Relaxed structures: P63/mmc WS2(0001) on P-43m Cu3TaS4(110)

10 cells of WS2(0001) on 2 of Cu3TaS4(110), with [1-100] along [001]; the film is strained by −0.7% and −2.7% in the plane and +1.3% along its normal. The learned potential PET-MAD placed the film on the substrate, for up to three pairs of terminations. DFT then relaxed up to 6 Å on each side of the interface, with the rest of the substrate held and the rest of the film rigid, and the same atoms of each slab alone.

The strained slab of P63/mmc WS2(0001) alone (80 S and 40 W atoms), relaxed in r2SCAN+rVV10:
120
Lattice="5.4481 0 0 0 15.4094 0 0 0 35.84" pbc="T T F"
S 0.176 0.48 6.981
S 2.9 2.021 6.981
S 0.176 3.562 6.981
S 2.9 5.103 6.981
S 0.176 6.643 6.981
S 2.9 8.185 6.981
S 0.176 9.726 6.981
S 2.9 11.267 6.981
S 0.176 12.808 6.981
S 2.9 14.349 6.981
W 1.987 0.479 8.561
W 4.711 2.02 8.56
W 1.987 3.561 8.56
W 4.711 5.102 8.561
W 1.987 6.643 8.561
W 4.711 8.184 8.561
W 1.987 9.725 8.56
W 4.711 11.266 8.56
W 1.987 12.807 8.561
W 4.711 14.348 8.56
S 0.175 0.481 10.14
S 2.9 2.022 10.14
S 0.176 3.562 10.139
S 2.9 5.103 10.14
S 0.176 6.644 10.14
S 2.9 8.185 10.14
S 0.176 9.726 10.14
S 2.9 11.267 10.14
S 0.175 12.808 10.14
S 2.9 14.349 10.14
S 1.982 0.476 13.194
S 4.706 2.017 13.194
S 1.982 3.558 13.194
S 4.706 5.099 13.194
S 1.982 6.64 13.194
S 4.706 8.181 13.194
S 1.982 9.722 13.194
S 4.706 11.262 13.194
S 1.982 12.803 13.194
S 4.706 14.344 13.194
W 0.171 0.476 14.774
W 2.895 2.017 14.774
W 0.171 3.558 14.774
W 2.895 5.099 14.774
W 0.171 6.64 14.774
W 2.895 8.181 14.774
W 0.171 9.722 14.774
W 2.895 11.263 14.774
W 0.171 12.804 14.774
W 2.895 14.345 14.774
S 1.982 0.476 16.354
S 4.706 2.017 16.354
S 1.982 3.558 16.354
S 4.706 5.099 16.354
S 1.982 6.64 16.354
S 4.706 8.181 16.354
S 1.982 9.722 16.354
S 4.706 11.263 16.354
S 1.982 12.804 16.354
S 4.706 14.345 16.354
S 0.166 0.479 19.485
S 2.89 2.02 19.485
S 0.166 3.561 19.485
S 2.89 5.102 19.485
S 0.166 6.643 19.485
S 2.89 8.184 19.485
S 0.166 9.724 19.485
S 2.89 11.265 19.485
S 0.166 12.806 19.485
S 2.89 14.347 19.485
W 1.978 0.478 21.064
W 4.702 2.019 21.064
W 1.978 3.56 21.064
W 4.702 5.101 21.064
W 1.978 6.642 21.064
W 4.702 8.183 21.064
W 1.978 9.724 21.064
W 4.702 11.265 21.064
W 1.978 12.806 21.064
W 4.702 14.347 21.064
S 0.167 0.478 22.643
S 2.89 2.019 22.643
S 0.167 3.56 22.643
S 2.89 5.101 22.643
S 0.167 6.642 22.643
S 2.89 8.183 22.643
S 0.167 9.724 22.643
S 2.89 11.265 22.643
S 0.167 12.806 22.643
S 2.89 14.347 22.643
S 1.974 0.472 25.7
S 4.698 2.013 25.7
S 1.974 3.554 25.7
S 4.698 5.095 25.7
S 1.974 6.636 25.7
S 4.698 8.177 25.7
S 1.974 9.718 25.7
S 4.698 11.259 25.7
S 1.974 12.8 25.7
S 4.698 14.341 25.7
W 0.163 0.472 27.28
W 2.886 2.013 27.28
W 0.163 3.554 27.28
W 2.886 5.095 27.28
W 0.163 6.636 27.28
W 2.886 8.177 27.28
W 0.163 9.717 27.28
W 2.886 11.258 27.28
W 0.163 12.799 27.28
W 2.886 14.34 27.28
S 1.976 0.472 28.859
S 4.7 2.013 28.859
S 1.976 3.554 28.859
S 4.7 5.095 28.859
S 1.976 6.636 28.859
S 4.7 8.177 28.859
S 1.976 9.718 28.859
S 4.7 11.259 28.859
S 1.976 12.8 28.859
S 4.7 14.34 28.859
